Relaxed surfaces of MgTe3Li4 (R-3m)

Miller indices refer to the conventional cell with roughly a = 4.5 Å, c = 32.5 Å. A slab's termination, or an adsorbate's site, needn't be the most stable one. Unless it was free, the lattice is the bulk crystal's, which may come from another functional.

A (10-14) slab (12 Li, 3 Mg and 9 Te atoms), relaxed in r2SCAN+rVV10:
24
Lattice="4.4494 0 0 0 12.0196 0 0 0 23.6794" pbc="T T F"
Li 0 5.374 7.294
Li 2.225 1.254 7.665
Te 2.225 6.821 7.918
Te 0 2.73 8.153
Mg 0 8.695 8.721
Te 2.225 10.71 8.782
Li 2.225 4.174 9.045
Li 0 0.187 9.425
Li 2.225 6.867 10.674
Li 0 2.968 10.956
Te 0 8.314 11.533
Te 2.225 4.363 11.84
Mg 2.225 10.373 11.84
Te 0 0.411 12.146
Li 0 5.757 12.723
Li 2.225 1.859 13.006
Li 0 8.538 14.254
Li 2.225 4.551 14.635
Te 2.225 10.035 14.898
Mg 0 0.031 14.959
Te 0 5.995 15.527
Te 2.225 1.905 15.762
Li 2.225 7.471 16.014
Li 0 3.352 16.385

A (0001) slab (4 Li, 1 Mg and 3 Te atoms), relaxed in r2SCAN+rVV10 with the first 3 atoms held:
8
Lattice="4.4494 0 0 -2.2247 3.8533 0 0 0 23.3712" pbc="T T F"
Mg 2.225 1.284 9.795
Te 0 0 11.425
Li 0 2.569 12.429
Li 0 0 7.348
Te 0 2.569 8.12
Li 0 0 14.225
Te 0 2.569 15.254
Li 2.225 1.284 16.004

A (10-17) slab (16 Li, 4 Mg and 12 Te atoms), relaxed in r2SCAN+rVV10 with the first 14 atoms held:
32
Lattice="4.4494 0 0 -2.2247 14.1037 0 0 0 25.373" pbc="T T F"
Mg 0 6.734 10.428
Te 2.225 8.81 10.378
Te 2.225 4.659 10.478
Li 0 10.402 10.728
Li 0 13.438 11.55
Te 0 0.911 11.913
Li 2.225 2.487 12.275
Li 2.225 5.523 13.098
Te 0 11.266 13.347
Te 0 7.116 13.447
Mg 2.225 9.191 13.397
Li 2.225 12.858 13.697
Li 0 1.791 14.519
Te 2.225 3.367 14.882
Li 2.225 0.739 7.232
Te 0 2.292 7.434
Te 0 6.325 7.402
Mg 2.225 4.344 7.685
Li 2.225 7.67 7.872
Li 2.225 11.083 8.754
Te 0 12.554 8.847
Li 0 0.08 9.26
Li 0 3.05 10.079
Li 0 5.014 15.333
Li 0 8.015 16.095
Mg 0 11.588 16.137
Li 2.225 1.035 16.441
Te 2.225 13.641 16.356
Te 2.225 9.651 16.45
Li 2.225 4.604 17.389
Te 0 5.96 17.947
Li 2.225 7.503 18.176

A (1 0 -1 10) slab (20 Li, 5 Mg and 15 Te atoms), relaxed in r2SCAN+rVV10 with the first 16 atoms held:
40
Lattice="4.4494 0 0 0 16.8241 0 0 0 27.2579" pbc="T T F"
Te 0 4.149 12.137
Li 2.225 5.778 12.201
Li 2.225 8.912 12.474
Mg 2.225 2.115 12.553
Te 0 10.527 12.553
Li 2.225 12.143 12.632
Li 2.225 15.277 12.905
Te 0 0.082 12.968
Te 2.225 7.091 14.626
Li 0 8.72 14.689
Mg 0 5.057 15.042
Li 0 11.853 14.963
Te 2.225 13.469 15.042
Li 0 15.085 15.12
Li 0 1.394 15.394
Te 2.225 3.023 15.457
Te 0 15.081 7.195
Li 2.225 16.608 7.296
Te 0 11.131 7.944
Mg 2.225 13.212 7.884
Li 2.225 9.572 8.008
Te 2.225 1.229 9.615
Li 0 2.595 9.922
Te 2.225 7.567 9.966
Mg 0 15.983 9.993
Li 0 6.11 10.141
Li 0 9.248 10.097
Li 0 12.326 10.415
Te 2.225 13.965 10.612
Li 2.225 11.433 16.979
Te 0 9.963 17.166
Mg 2.225 7.883 17.322
Li 2.225 15.067 17.275
Te 0 16.463 17.58
Li 2.225 1.324 17.709
Li 2.225 4.369 17.919
Te 0 6.052 17.968
Li 0 1.2 19.863
Te 2.225 2.699 20.114
Li 0 4.234 20.057
